Relaxed structures from a DFT study of Ti on Si's site next to a vacancy of C in SiC (P63mc)

They can include metastable forms and reference structures, such as a clean host or a free molecule. Learned potentials proposed many of the starting structures, and made any amorphous part.

A periodic cell (C79Si79Ti, charge +2), relaxed in HSE06:
159
Lattice="-6.1558 10.6622 0 7.6948 -2.6655 -10.0772 -12.3116 -5.3311 0" pbc="T T T"
Si -4.614 -7.992 -10.076
Si -6.155 -5.323 -10.075
Si -3.084 -5.329 -10.074
Si -0.018 -5.316 -10.061
Si -4.619 -2.671 -10.076
Si -1.541 -2.667 -10.074
Si 1.541 -2.638 -10.067
Si 4.62 -2.635 -10.068
Si -9.23 0.001 -10.074
Si -6.17 -0.018 -10.072
Si -3.079 -0.027 -10.066
Si 0.014 -0.008 -10.071
Si 3.081 0.009 -10.076
Si -7.705 2.656 -10.071
Si 1.551 2.66 -10.071
Si 4.615 2.664 -10.075
Si 0.019 5.349 -10.062
Si -4.712 2.578 -10.049
Si -1.444 2.582 -10.05
C -6.156 -5.328 -8.184
C -3.079 -5.331 -8.184
C -7.695 -2.665 -8.186
C -4.617 -2.668 -8.184
C -1.54 -2.666 -8.185
C 1.536 -2.66 -8.188
C 4.619 -2.66 -8.188
C -9.23 0.001 -8.188
C -6.151 -0.003 -8.186
C -3.079 -0.006 -8.184
C -0.003 0.002 -8.189
C 3.077 0.004 -8.188
C -10.77 2.666 -8.189
C -7.69 2.667 -8.189
C -4.599 2.671 -8.2
C -1.557 2.672 -8.201
C 1.536 2.67 -8.19
C -6.16 5.333 -8.185
C -3.078 5.33 -8.196
C 0.005 5.334 -8.186
Si -4.619 -6.22 -7.561
Si -6.156 -3.554 -7.556
Si -3.079 -3.555 -7.556
Si -0.001 -3.549 -7.554
Si -7.697 -0.891 -7.554
Si -1.537 -0.893 -7.552
Si 1.542 -0.885 -7.553
Si 4.616 -0.883 -7.557
Si -9.235 1.776 -7.557
Si -6.168 1.767 -7.555
Si -3.077 1.761 -7.55
Si 0.014 1.77 -7.554
Si 3.08 1.778 -7.555
Si -7.699 4.444 -7.556
Si 1.545 4.446 -7.552
Si -4.62 4.457 -7.56
Si -1.534 4.458 -7.56
Si -3.077 7.117 -7.571
Si 0.002 7.115 -7.556
Si -4.617 -0.9 -7.55
C -7.698 -6.221 -5.66
C -9.235 -3.553 -5.662
C -6.155 -3.557 -5.651
C -3.078 -3.557 -5.651
C -10.771 -0.888 -5.663
C -7.693 -0.889 -5.661
C -1.539 -0.889 -5.661
C 1.538 -0.887 -5.661
C -12.312 1.776 -5.665
C -9.231 1.775 -5.664
C -6.149 1.777 -5.667
C -3.078 1.776 -5.666
C -0.004 1.78 -5.667
C -10.773 4.438 -5.661
C -7.692 4.44 -5.66
C -4.618 4.441 -5.669
C -1.538 4.441 -5.67
C -6.155 7.108 -5.662
C -3.079 7.108 -5.672
C -4.615 -0.897 -5.645
Si -6.159 -5.339 -5.061
Si -9.232 5.323 -5.061
Si -7.7 -2.664 -5.042
Si -4.617 -2.677 -5.043
Si -1.533 -2.664 -5.042
Si -9.233 -0.002 -5.039
Si -6.157 -0.002 -5.04
Si -3.073 0 -5.038
Si 0 0 -5.038
Si 3.075 0.001 -5.04
Si -10.772 2.657 -5.046
Si -7.694 2.661 -5.043
Si -4.614 2.667 -5.039
Si -1.54 2.668 -5.039
Si 1.538 2.668 -5.04
Si -6.153 5.332 -5.042
Si -3.077 5.333 -5.046
Si 0.001 5.33 -5.041
Si -4.614 7.998 -5.042
Si -1.541 7.991 -5.046
C -10.775 -2.667 -3.151
C -12.314 -0.003 -3.152
C -6.153 0.003 -3.151
C -3.078 0.005 -3.15
C -13.853 2.659 -3.154
C -10.772 2.656 -3.153
C -7.69 2.66 -3.153
C -4.617 2.667 -3.153
C -1.541 2.667 -3.153
C -6.155 5.331 -3.151
C -3.08 5.33 -3.156
C -7.69 7.996 -3.15
C -4.614 7.997 -3.152
C -9.232 -5.332 -3.148
C -7.698 -2.668 -3.15
C -4.616 -2.68 -3.075
C -9.232 -0.003 -3.149
C 0 0.002 -3.149
C -12.32 5.313 -3.141
C -9.223 5.314 -3.142
Si -10.772 6.171 -2.643
Si -10.773 -4.441 -2.521
Si -7.705 -4.44 -2.532
Si -12.314 -1.778 -2.52
Si -9.242 -1.778 -2.519
Si -6.185 -1.758 -2.521
Si -3.047 -1.756 -2.52
Si -13.853 0.881 -2.524
Si -10.775 0.877 -2.521
Si -7.697 0.886 -2.519
Si -4.616 0.895 -2.518
Si -1.535 0.895 -2.517
Si -12.315 3.525 -2.534
Si -9.231 3.527 -2.534
Si -15.389 3.551 -2.523
Si -6.153 3.553 -2.523
Si -3.078 3.556 -2.521
Si -7.683 6.224 -2.533
Si -4.614 6.221 -2.524
Si -6.147 8.889 -2.521
C -10.764 -4.44 -0.625
C -12.312 -1.776 -0.624
C -9.241 -1.778 -0.623
C -6.204 -1.734 -0.637
C -13.851 0.886 -0.627
C -10.774 0.882 -0.625
C -7.701 0.896 -0.624
C -4.617 0.9 -0.625
C -1.532 0.901 -0.623
C -12.3 3.538 -0.636
C -9.248 3.542 -0.636
C -15.382 3.555 -0.625
C -6.161 3.559 -0.626
C -3.078 3.559 -0.625
C -13.826 6.232 -0.632
C -7.718 6.235 -0.633
C -4.622 6.224 -0.627
C -9.184 8.93 -0.637
C -6.146 8.888 -0.625
Ti -10.771 7.854 -0.141

A periodic cell (C79Si79Ti, charge -1, net moment 1 μB), relaxed in HSE06:
159
Lattice="-6.1558 10.6622 0 7.6948 -2.6655 -10.0772 -12.3116 -5.3311 0" pbc="T T T"
Si 1.552 -2.686 -10.075
Si 4.612 -2.67 -10.074
Si -6.153 0.006 -10.073
Si -4.542 2.694 -10.024
Si -3.065 5.253 -10.022
C -6.159 -5.33 -8.19
C -3.076 -5.331 -8.192
C -7.701 -2.666 -8.188
C -4.621 -2.668 -8.188
C -1.541 -2.663 -8.19
C 1.536 -2.659 -8.185
C 4.612 -2.66 -8.185
C -9.238 0.001 -8.189
C -6.16 -0.002 -8.184
C -3.086 0.003 -8.189
C -0.013 0.01 -8.2
C 3.071 0.005 -8.191
C -10.774 2.67 -8.189
C -7.696 2.663 -8.19
C -1.587 2.693 -8.193
C 1.523 2.673 -8.199
C -6.154 5.333 -8.187
C -0.008 5.338 -8.189
C -4.646 2.663 -8.139
C -3.091 5.36 -8.138
Si -4.617 -6.218 -7.56
Si -6.16 -3.554 -7.557
Si -3.078 -3.553 -7.561
Si -0.001 -3.551 -7.559
Si -7.699 -0.889 -7.557
Si -4.617 -0.887 -7.557
Si -1.546 -0.879 -7.565
Si 1.525 -0.877 -7.564
Si 4.612 -0.885 -7.558
Si -9.237 1.778 -7.561
Si -3.081 1.794 -7.56
Si -0.047 1.805 -7.599
Si 3.062 1.783 -7.564
Si -7.689 4.44 -7.565
Si -1.557 4.437 -7.561
Si 1.527 4.447 -7.564
Si -0.006 7.109 -7.56
Si -6.165 1.772 -7.543
Si -4.618 4.444 -7.536
Si -3.084 7.122 -7.54
C -7.694 -6.216 -5.664
C -9.238 -3.552 -5.666
C -6.156 -3.555 -5.664
C -3.074 -3.558 -5.668
C -10.775 -0.886 -5.665
C -7.697 -0.892 -5.661
C -4.617 -0.894 -5.662
C -1.54 -0.884 -5.669
C 1.536 -0.882 -5.665
C -12.316 1.78 -5.665
C -9.235 1.776 -5.666
C -6.162 1.765 -5.65
C -3.085 1.771 -5.653
C -0.007 1.783 -5.679
C -10.768 4.442 -5.668
C -7.682 4.433 -5.679
C -1.539 4.452 -5.654
C -6.155 7.11 -5.663
C -4.615 4.442 -5.648
C -3.079 7.122 -5.646
Si -9.217 5.321 -5.055
Si -6.15 -5.33 -5.037
Si -7.695 -2.669 -5.039
Si -4.614 -2.673 -5.037
Si -1.539 -2.66 -5.046
Si -9.235 -0.001 -5.04
Si -6.155 -0.01 -5.032
Si -3.08 -0.001 -5.037
Si -0.003 0.011 -5.048
Si 3.078 0.003 -5.04
Si -13.849 2.672 -5.032
Si -10.777 2.664 -5.045
Si -7.692 2.659 -5.041
Si -4.619 2.659 -5.035
Si -1.544 2.668 -5.047
Si 1.531 2.666 -5.048
Si -6.152 5.329 -5.041
Si -3.075 5.337 -5.034
Si -0.004 5.333 -5.039
Si -4.619 8.004 -5.035
C -10.771 -2.665 -3.154
C -4.609 -2.677 -3.155
C -9.231 -0.003 -3.15
C 0.004 0.006 -3.154
C -10.779 2.659 -3.163
C -7.685 2.651 -3.158
C -1.539 2.665 -3.151
C -12.302 5.328 -3.156
C -9.184 5.301 -3.188
C -6.143 5.329 -3.158
C -7.693 8.007 -3.164
C -9.225 -5.329 -3.148
C -7.688 -2.671 -3.15
C -12.309 -0.001 -3.148
C -6.149 -0.016 -3.143
C -3.075 -0.006 -3.145
C -13.844 2.668 -3.144
C -4.616 2.662 -3.145
C -3.074 5.333 -3.144
C -4.617 8.001 -3.146
Si -10.766 -4.441 -2.521
Si -7.673 -4.447 -2.515
Si -12.312 -1.779 -2.521
Si -9.228 -1.781 -2.521
Si -6.14 -1.798 -2.513
Si -3.081 -1.788 -2.511
Si -13.847 0.889 -2.515
Si -10.772 0.886 -2.516
Si -7.686 0.879 -2.515
Si -4.614 0.883 -2.516
Si -1.538 0.888 -2.519
Si -9.231 3.525 -2.534
Si -15.385 3.555 -2.517
Si -12.303 3.561 -2.51
Si -6.156 3.553 -2.521
Si -3.077 3.554 -2.519
Si -10.723 6.188 -2.506
Si -7.672 6.233 -2.535
Si -4.614 6.22 -2.516
Si -6.156 8.891 -2.518
C -9.26 3.466 -0.673
C -7.639 6.288 -0.674
C -10.753 -4.438 -0.625
C -12.313 -1.786 -0.625
C -9.224 -1.781 -0.625
C -6.131 -1.814 -0.618
C -13.848 0.888 -0.62
C -10.782 0.866 -0.622
C -7.681 0.873 -0.622
C -4.616 0.887 -0.622
C -1.537 0.887 -0.623
C -15.385 3.554 -0.623
C -12.308 3.556 -0.617
C -6.163 3.558 -0.629
C -3.08 3.553 -0.623
C -13.807 6.218 -0.62
C -4.614 6.219 -0.622
C -9.236 8.883 -0.618
C -6.145 8.909 -0.623
Ti -9.511 5.489 -0.283
Si -12.3 -5.321 -0.001
Si -10.765 -2.665 -0.003
Si -7.681 -2.672 0
Si -12.315 -0.01 0
Si -9.229 -0.002 -0.004
Si -10.775 2.652 -0.005
Si -7.712 2.674 -0.013
Si -4.626 2.669 -0.004
Si -1.542 2.662 -0.002
Si -15.363 5.329 -0.001
Si -6.182 5.343 -0.013
Si -3.08 5.333 -0.001
Si -7.687 8.008 -0.006
Si -4.618 7.999 -0.003

A periodic cell (C79Si79Ti, charge +2), relaxed in HSE06:
159
Lattice="-6.1558 10.6622 0 7.6948 -2.6655 -10.0772 -12.3116 -5.3311 0" pbc="T T T"
Si -4.614 -7.994 -10.075
Si -0.023 -5.319 -10.067
Si -4.618 -2.674 -10.076
Si -1.54 -2.667 -10.075
Si 1.54 -2.65 -10.073
Si 4.618 -2.653 -10.073
Si -6.169 -0.007 -10.073
Si -3.073 -0.025 -10.063
Si 0.025 -0.013 -10.069
Si -4.74 2.625 -10.05
Si -7.717 2.661 -10.073
Si 1.567 2.651 -10.07
Si 0.026 5.337 -10.063
Si -3.102 5.453 -10.051
C -6.155 -5.335 -8.187
C -3.08 -5.33 -8.186
C -7.691 -2.666 -8.19
C -4.617 -2.668 -8.186
C -1.54 -2.667 -8.187
C 1.54 -2.67 -8.191
C 4.619 -2.672 -8.191
C -9.231 0 -8.19
C -6.152 0.002 -8.191
C -3.078 -0.006 -8.187
C 0.004 -0.006 -8.19
C 3.081 -0.003 -8.19
C -10.771 2.667 -8.186
C -7.695 2.67 -8.187
C -4.603 2.677 -8.201
C -1.54 2.665 -8.197
C 1.546 2.664 -8.19
C -6.161 5.332 -8.185
C -3.08 5.311 -8.202
C 0.006 5.332 -8.187
Si -4.617 -6.219 -7.557
Si -6.157 -3.556 -7.562
Si -3.079 -3.555 -7.557
Si -0.003 -3.551 -7.554
Si -7.696 -0.892 -7.558
Si -4.617 -0.894 -7.557
Si -1.534 -0.893 -7.556
Si 1.543 -0.888 -7.555
Si 4.618 -0.888 -7.559
Si -9.236 1.774 -7.556
Si -6.171 1.77 -7.557
Si -3.067 1.766 -7.561
Si 0.009 1.772 -7.572
Si 3.083 1.774 -7.557
Si -7.704 4.447 -7.551
Si -4.63 4.45 -7.551
Si -1.523 4.438 -7.561
Si 1.547 4.439 -7.556
Si -3.077 7.122 -7.555
Si 0.006 7.109 -7.554
C -7.698 -6.223 -5.662
C -9.234 -3.556 -5.665
C -6.159 -3.554 -5.663
C -3.08 -3.553 -5.652
C -10.772 -0.889 -5.665
C -7.695 -0.886 -5.665
C -4.618 -0.886 -5.662
C -1.539 -0.889 -5.664
C 1.54 -0.892 -5.664
C -12.311 1.776 -5.663
C -9.233 1.778 -5.663
C -6.152 1.782 -5.669
C -3.079 1.776 -5.67
C 0 1.776 -5.674
C -10.774 4.444 -5.652
C -4.617 4.442 -5.668
C -1.539 4.442 -5.671
C -6.156 7.108 -5.662
C -3.078 7.102 -5.668
C -7.701 4.447 -5.646
Si -6.164 -5.33 -5.062
Si -4.623 -2.662 -5.062
Si -7.702 -2.662 -5.047
Si -1.534 -2.662 -5.043
Si -9.235 -0.001 -5.041
Si -6.159 0.002 -5.045
Si -3.075 0 -5.044
Si 0.002 0.001 -5.044
Si 3.073 0 -5.043
Si -10.773 2.66 -5.043
Si -7.696 2.664 -5.042
Si -4.613 2.665 -5.041
Si -1.536 2.663 -5.047
Si 1.537 2.665 -5.044
Si -9.243 5.336 -5.044
Si -6.153 5.334 -5.039
Si -3.075 5.328 -5.04
Si 0.002 5.329 -5.042
Si -4.617 7.996 -5.04
Si -1.537 7.992 -5.042
C -9.24 -5.332 -3.153
C -10.776 -2.666 -3.154
C -7.702 -2.661 -3.154
C -12.313 -0.003 -3.153
C -9.235 0.002 -3.151
C -6.158 0.006 -3.155
C -3.079 -0.001 -3.153
C 0 0 -3.154
C -13.852 2.665 -3.151
C -10.776 2.663 -3.151
C -7.69 2.665 -3.153
C -4.615 2.664 -3.154
C -1.54 2.663 -3.157
C -6.151 5.327 -3.152
C -3.076 5.329 -3.154
C -7.693 8 -3.151
C -4.615 7.995 -3.151
C -4.626 -2.649 -3.143
C -12.331 5.331 -3.142
C -9.245 5.338 -3.077
Si -10.814 6.243 -2.645
Si -10.778 -4.439 -2.524
Si -7.721 -4.432 -2.534
Si -12.315 -1.78 -2.523
Si -9.245 -1.773 -2.523
Si -6.178 -1.762 -2.535
Si -3.068 -1.77 -2.534
Si -13.849 0.884 -2.524
Si -10.777 0.88 -2.521
Si -7.698 0.887 -2.521
Si -4.616 0.89 -2.524
Si -1.537 0.889 -2.525
Si -12.314 3.542 -2.534
Si -9.232 3.518 -2.522
Si -15.391 3.554 -2.523
Si -6.149 3.551 -2.52
Si -3.074 3.552 -2.522
Si -7.66 6.235 -2.522
Si -4.609 6.219 -2.519
Si -6.148 8.891 -2.522
C -10.773 -4.438 -0.627
C -12.314 -1.782 -0.626
C -9.24 -1.775 -0.626
C -6.173 -1.784 -0.637
C -13.841 0.893 -0.627
C -10.776 0.881 -0.625
C -7.691 0.878 -0.626
C -4.614 0.881 -0.628
C -1.539 0.879 -0.628
C -9.22 3.489 -0.639
C -6.145 3.547 -0.627
C -15.385 3.558 -0.626
C -12.288 3.567 -0.634
C -3.072 3.553 -0.627
C -13.858 6.237 -0.637
C -7.631 6.238 -0.639
C -4.603 6.217 -0.625
C -9.232 8.856 -0.634
C -6.148 8.891 -0.625
Ti -9.356 5.402 -0.142
Si -10.778 -2.663 0
Si -15.381 -0.002 0
Si -4.606 2.664 -0.001
Si -1.539 2.663 -0.001
Si -4.613 7.992 0

A periodic cell (C79Si79Ti, charge +1, net moment 1 μB), relaxed in HSE06:
159
Lattice="-6.1558 10.6622 0 7.6948 -2.6655 -10.0772 -12.3116 -5.3311 0" pbc="T T T"
Si -4.614 -7.993 -10.074
Si -0.023 -5.318 -10.067
Si -4.619 -2.673 -10.075
Si -1.541 -2.663 -10.076
Si 1.54 -2.66 -10.07
Si 4.608 -2.673 -10.069
Si -6.155 0.012 -10.069
Si -3.069 -0.019 -10.065
Si -7.706 2.665 -10.071
Si 0.023 5.332 -10.065
Si -4.685 2.68 -10.023
Si -3.122 5.38 -10.021
C -6.158 -5.334 -8.186
C -3.081 -5.33 -8.186
C -7.694 -2.665 -8.188
C -4.619 -2.667 -8.185
C -1.542 -2.663 -8.186
C 1.536 -2.664 -8.185
C 4.614 -2.671 -8.186
C -9.233 0.001 -8.189
C -6.153 0.005 -8.187
C -3.081 0.001 -8.185
C -0.004 0.002 -8.194
C 3.078 -0.001 -8.189
C -10.774 2.667 -8.185
C -7.697 2.668 -8.186
C -4.625 2.678 -8.169
C -1.565 2.68 -8.221
C 1.537 2.668 -8.195
C -6.162 5.336 -8.183
C -3.092 5.333 -8.167
C -0.001 5.333 -8.186
Si -4.618 -6.219 -7.556
Si -6.159 -3.555 -7.56
Si -3.08 -3.554 -7.557
Si -0.005 -3.547 -7.553
Si -7.697 -0.889 -7.558
Si -4.616 -0.89 -7.555
Si -1.539 -0.885 -7.558
Si 1.535 -0.881 -7.557
Si 4.615 -0.888 -7.558
Si -9.238 1.776 -7.556
Si -3.067 1.785 -7.565
Si -0.024 1.792 -7.592
Si 3.074 1.778 -7.56
Si -7.701 4.445 -7.554
Si -1.54 4.429 -7.565
Si 1.539 4.441 -7.558
Si 0 7.106 -7.554
Si -6.17 1.773 -7.547
Si -4.631 4.452 -7.535
Si -3.082 7.123 -7.543
C -7.696 -6.22 -5.66
C -9.236 -3.553 -5.666
C -6.159 -3.554 -5.663
C -3.077 -3.556 -5.656
C -10.773 -0.888 -5.665
C -7.695 -0.888 -5.664
C -4.617 -0.891 -5.66
C -1.539 -0.887 -5.666
C 1.538 -0.887 -5.663
C -12.313 1.777 -5.662
C -9.234 1.777 -5.663
C -6.155 1.775 -5.659
C -3.081 1.774 -5.665
C -0.005 1.78 -5.68
C -10.771 4.444 -5.655
C -7.692 4.441 -5.658
C -4.616 4.443 -5.654
C -1.54 4.445 -5.666
C -6.155 7.109 -5.66
C -3.078 7.111 -5.655
Si -6.158 -5.329 -5.052
Si -4.62 -2.667 -5.052
Si -7.701 -2.664 -5.045
Si -1.536 -2.659 -5.044
Si -9.236 -0.001 -5.04
Si -6.157 -0.003 -5.039
Si -3.077 0 -5.041
Si -0.001 0.008 -5.047
Si 3.075 0.003 -5.042
Si -13.848 2.666 -5.036
Si -10.775 2.661 -5.044
Si -7.693 2.661 -5.041
Si -4.614 2.662 -5.037
Si -1.539 2.665 -5.047
Si 1.532 2.665 -5.048
Si -9.23 5.329 -5.047
Si -6.152 5.333 -5.038
Si -3.073 5.331 -5.035
Si -0.001 5.329 -5.041
Si -4.618 8.001 -5.036
C -10.775 -2.665 -3.155
C -7.698 -2.664 -3.152
C -12.312 -0.003 -3.151
C 0.001 0.003 -3.154
C -10.777 2.661 -3.156
C -7.683 2.657 -3.156
C -1.539 2.661 -3.153
C -6.142 5.326 -3.154
C -7.691 8.002 -3.156
C -9.233 -5.329 -3.15
C -4.62 -2.664 -3.145
C -9.234 0.001 -3.15
C -6.153 -0.005 -3.149
C -3.078 -0.008 -3.147
C -13.845 2.669 -3.143
C -4.613 2.661 -3.149
C -12.318 5.333 -3.145
C -9.213 5.319 -3.122
C -3.072 5.331 -3.148
C -4.614 7.998 -3.147
Si -10.773 6.218 -2.599
Si -10.775 -4.439 -2.523
Si -7.704 -4.435 -2.526
Si -12.315 -1.781 -2.522
Si -9.241 -1.775 -2.522
Si -6.166 -1.776 -2.525
Si -3.074 -1.783 -2.525
Si -13.845 0.889 -2.519
Si -10.776 0.882 -2.519
Si -7.692 0.881 -2.518
Si -4.614 0.885 -2.519
Si -1.538 0.886 -2.522
Si -9.226 3.51 -2.53
Si -6.148 3.549 -2.519
Si -15.387 3.557 -2.519
Si -12.305 3.555 -2.524
Si -3.073 3.552 -2.52
Si -7.653 6.235 -2.53
Si -4.606 6.22 -2.516
Si -6.15 8.892 -2.52
C -9.23 3.47 -0.655
C -7.62 6.257 -0.655
C -10.771 -4.437 -0.625
C -12.318 -1.784 -0.625
C -9.242 -1.773 -0.625
C -6.169 -1.791 -0.628
C -13.837 0.902 -0.623
C -10.781 0.879 -0.623
C -7.688 0.876 -0.624
C -4.615 0.879 -0.623
C -1.546 0.872 -0.624
C -6.148 3.548 -0.627
C -15.383 3.561 -0.623
C -12.275 3.596 -0.624
C -3.073 3.555 -0.624
C -13.85 6.239 -0.628
C -4.602 6.219 -0.624
C -9.25 8.832 -0.624
C -6.149 8.897 -0.624
Ti -9.403 5.43 -0.268
Si -10.779 -2.663 0.001
Si -15.381 0.004 0.001
Si -16.925 2.664 0
Si -7.682 2.66 0.001
Si -4.61 2.664 0
Si -1.543 2.658 0.001
Si -6.142 5.324 0

A periodic cell (C79Si79Ti), relaxed in HSE06:
159
Lattice="-6.1558 10.6622 0 7.6948 -2.6655 -10.0772 -12.3116 -5.3311 0" pbc="T T T"
Si -0.021 -5.317 -10.072
Si 1.542 -2.673 -10.07
Si 4.596 -2.7 -10.068
Si -6.139 0.035 -10.069
Si -3.065 -0.003 -10.072
Si -7.692 2.668 -10.075
Si 0.012 5.32 -10.071
Si -4.619 2.758 -9.991
Si -3.156 5.285 -9.987
C -6.159 -5.335 -8.191
C -3.08 -5.331 -8.191
C -7.696 -2.664 -8.191
C -4.619 -2.666 -8.189
C -1.543 -2.66 -8.19
C 1.534 -2.66 -8.183
C 4.61 -2.673 -8.184
C -9.235 0.001 -8.191
C -6.153 0.007 -8.186
C -3.083 0.007 -8.187
C -0.009 0.008 -8.2
C 3.076 0 -8.192
C -10.777 2.665 -8.189
C -7.698 2.665 -8.189
C -1.584 2.691 -8.226
C 1.53 2.669 -8.2
C -6.161 5.338 -8.184
C -0.007 5.33 -8.186
C -4.644 2.677 -8.134
C -3.101 5.352 -8.131
Si -4.619 -6.221 -7.561
Si -6.159 -3.555 -7.562
Si -3.079 -3.553 -7.561
Si -0.006 -3.547 -7.554
Si -7.696 -0.888 -7.56
Si -4.615 -0.887 -7.557
Si -1.543 -0.88 -7.562
Si 1.53 -0.877 -7.561
Si 4.613 -0.89 -7.56
Si -9.238 1.776 -7.56
Si -3.075 1.795 -7.562
Si -0.043 1.803 -7.604
Si 3.069 1.78 -7.565
Si -7.696 4.442 -7.563
Si -1.554 4.43 -7.562
Si 1.533 4.442 -7.562
Si -0.004 7.103 -7.556
Si -6.17 1.774 -7.538
Si -4.632 4.453 -7.516
Si -3.086 7.125 -7.532
C -7.693 -6.219 -5.665
C -9.236 -3.553 -5.669
C -6.157 -3.555 -5.669
C -3.074 -3.559 -5.667
C -10.773 -0.888 -5.666
C -7.694 -0.89 -5.665
C -4.616 -0.894 -5.664
C -1.539 -0.887 -5.668
C 1.537 -0.884 -5.665
C -12.314 1.777 -5.663
C -9.234 1.776 -5.666
C -6.158 1.766 -5.651
C -3.082 1.771 -5.657
C -0.007 1.782 -5.685
C -10.768 4.441 -5.667
C -7.68 4.432 -5.678
C -1.54 4.446 -5.658
C -6.154 7.109 -5.66
C -4.615 4.443 -5.638
C -3.077 7.119 -5.642
Si 1.531 2.664 -5.051
Si -9.215 5.319 -5.063
Si -6.151 -5.329 -5.047
Si -7.697 -2.667 -5.045
Si -4.616 -2.674 -5.046
Si -1.538 -2.661 -5.047
Si -9.234 -0.002 -5.042
Si -6.154 -0.01 -5.035
Si -3.078 -0.005 -5.038
Si -0.002 0.01 -5.05
Si 3.079 0.003 -5.043
Si -13.845 2.672 -5.03
Si -10.775 2.663 -5.047
Si -7.691 2.658 -5.043
Si -4.615 2.658 -5.032
Si -1.541 2.664 -5.045
Si -6.152 5.33 -5.038
Si -3.071 5.335 -5.03
Si -0.002 5.329 -5.04
Si -4.618 8.004 -5.033
C -10.773 -2.667 -3.157
C -7.693 -2.667 -3.153
C -4.615 -2.678 -3.16
C -9.231 -0.001 -3.152
C 0.003 0.002 -3.155
C -7.677 2.649 -3.159
C -10.774 2.662 -3.161
C -1.538 2.658 -3.15
C -12.305 5.334 -3.161
C -9.18 5.299 -3.188
C -6.135 5.323 -3.156
C -7.692 7.999 -3.161
C -9.226 -5.328 -3.149
C -12.308 -0.002 -3.15
C -6.149 -0.017 -3.145
C -3.076 -0.018 -3.141
C -13.837 2.674 -3.137
C -4.61 2.656 -3.144
C -3.066 5.333 -3.142
C -4.613 8 -3.144
Si -10.77 -4.441 -2.524
Si -7.682 -4.44 -2.524
Si -12.313 -1.782 -2.522
Si -9.235 -1.778 -2.525
Si -6.149 -1.795 -2.521
Si -3.086 -1.804 -2.518
Si -13.84 0.894 -2.516
Si -10.772 0.887 -2.52
Si -7.686 0.876 -2.519
Si -4.612 0.877 -2.517
Si -1.54 0.879 -2.52
Si -9.219 3.518 -2.545
Si -6.146 3.547 -2.521
Si -15.383 3.558 -2.518
Si -12.294 3.575 -2.517
Si -3.071 3.551 -2.519
Si -10.722 6.187 -2.548
Si -7.658 6.225 -2.544
Si -4.605 6.219 -2.516
Si -6.154 8.888 -2.52
C -9.232 3.477 -0.67
C -7.629 6.255 -0.669
C -10.769 -4.439 -0.626
C -12.321 -1.785 -0.626
C -9.245 -1.77 -0.627
C -6.165 -1.801 -0.621
C -13.833 0.914 -0.621
C -10.782 0.885 -0.625
C -7.685 0.876 -0.624
C -4.615 0.874 -0.621
C -1.553 0.861 -0.623
C -6.147 3.547 -0.63
C -15.38 3.563 -0.624
C -12.259 3.634 -0.614
C -3.072 3.556 -0.624
C -13.84 6.242 -0.623
C -4.605 6.219 -0.624
C -9.274 8.797 -0.614
C -6.154 8.894 -0.624
Ti -9.456 5.46 -0.331
Si -10.779 -2.664 -0.002
Si -15.38 0.009 -0.001
Si -12.313 -0.004 0
Si -9.236 0.007 -0.002
Si -7.691 2.668 -0.008
Si -4.612 2.662 -0.002
Si -1.547 2.652 -0.001
Si -18.465 5.33 0.001
Si -6.155 5.326 -0.009
Si -4.614 7.996 -0.002
